Relaxed crystal structures

Cs2HgSnS4 (Fddd), relaxed in r2SCAN+rVV10:
{"group": "Fddd", "origin": 1, "cell": {"a": 6.447, "b": 13.672, "c": 24.155}, "sites": [["Sn", "8a", 0, 0, 0], ["Hg", "8b", 0, 0, 0.5], ["Cs", "16g", 0, 0, 0.3225], ["S", "32h", 0.2292, 0.1009, 0.0542]]}

Cs2HgSnS4 (I-42m), relaxed in r2SCAN+rVV10:
{"group": "I-42m", "cell": {"a": 8.257, "c": 7.011}, "sites": [["Cs", "4c", 0, 0.5, 0], ["Hg", "2b", 0, 0, 0.5], ["Sn", "2a", 0, 0, 0], ["S", "8i", 0.1556, 0.1556, 0.2289]]}

Tl2PbSnS4 (I-42m), relaxed in r2SCAN+rVV10:
{"group": "I-42m", "cell": {"a": 7.686, "c": 7.206}, "sites": [["Tl", "4c", 0, 0.5, 0], ["Pb", "2b", 0, 0, 0.5], ["Sn", "2a", 0, 0, 0], ["S", "8i", 0.1781, 0.1781, 0.202]]}

Tl2PbSnS4 (P21212), relaxed in r2SCAN+rVV10:
{"group": "P2_12_12", "cell": {"a": 7.227, "b": 7.573, "c": 7.908}, "sites": [["Tl", "2a", 0, 0, 0.1667], ["Tl", "2b", 0, 0.5, 0.7644], ["Pb", "2a", 0, 0, 0.6456], ["Sn", "2b", 0, 0.5, 0.2645], ["S", "4c", 0.1719, 0.7069, 0.4361], ["S", "4c", 0.2328, 0.3515, 0.0996]]}

Tl2SrSnS4 (P21212), relaxed in r2SCAN+rVV10:
{"group": "P2_12_12", "cell": {"a": 7.258, "b": 7.596, "c": 7.919}, "sites": [["Tl", "2a", 0, 0, 0.164], ["Tl", "2b", 0, 0.5, 0.7644], ["Sr", "2a", 0, 0, 0.6431], ["Sn", "2b", 0, 0.5, 0.2634], ["S", "4c", 0.1695, 0.7046, 0.437], ["S", "4c", 0.2315, 0.3511, 0.0991]]}

Tl2BaSnS4 (P21212), relaxed in r2SCAN+rVV10:
{"group": "P2_12_12", "cell": {"a": 7.587, "b": 7.65, "c": 7.768}, "sites": [["Tl", "2a", 0, 0, 0.1842], ["Tl", "2b", 0, 0.5, 0.7605], ["Ba", "2a", 0, 0, 0.6785], ["Sn", "2b", 0, 0.5, 0.2539], ["S", "4c", 0.1645, 0.7003, 0.433], ["S", "4c", 0.2072, 0.3397, 0.0786]]}

Tl2BaSnS4 (Cc), relaxed in r2SCAN+rVV10:
{"group": "Cc", "cell": {"a": 10.429, "b": 11.313, "c": 7.632, "beta": 93.7}, "sites": [["Tl", "4a", 0, 0.0072, 0], ["Tl", "4a", 0.0493, 0.4728, 0.4103], ["Ba", "4a", 0.2874, 0.205, 0.4247], ["Sn", "4a", 0.2634, 0.2467, 0.9205], ["S", "4a", 0.087, 0.27, 0.1083], ["S", "4a", 0.2514, 0.0595, 0.7651], ["S", "4a", 0.2727, 0.4063, 0.712], ["S", "4a", 0.4579, 0.2481, 0.1074]]}

Tl2PbSnS4 (Cc), relaxed in r2SCAN+rVV10:
{"group": "Cc", "cell": {"a": 11.121, "b": 10.958, "c": 7.124, "beta": 96.47}, "sites": [["Tl", "4a", 0, 0.0107, 0], ["Tl", "4a", 0.0574, 0.4641, 0.461], ["Pb", "4a", 0.3166, 0.1846, 0.4713], ["Sn", "4a", 0.267, 0.2434, 0.9712], ["S", "4a", 0.1208, 0.2579, 0.1989], ["S", "4a", 0.2411, 0.0534, 0.7994], ["S", "4a", 0.2717, 0.3966, 0.73], ["S", "4a", 0.4587, 0.25, 0.1626]]}

Tl2PbSnS4 (P21), relaxed in r2SCAN+rVV10:
{"group": "P2_1", "cell": {"a": 7.23, "b": 7.57, "c": 7.904, "beta": 90.95}, "sites": [["Tl", "2a", 0.7598, 0, 0.1674], ["Tl", "2a", 0.7378, 0.5023, 0.7644], ["Pb", "2a", 0.753, 0.0008, 0.6461], ["Sn", "2a", 0.7463, 0.5004, 0.2644], ["S", "2a", 0.9203, 0.7035, 0.441], ["S", "2a", 0.5765, 0.2901, 0.4318], ["S", "2a", 0.9779, 0.3546, 0.0988], ["S", "2a", 0.5127, 0.6518, 0.0997]]}
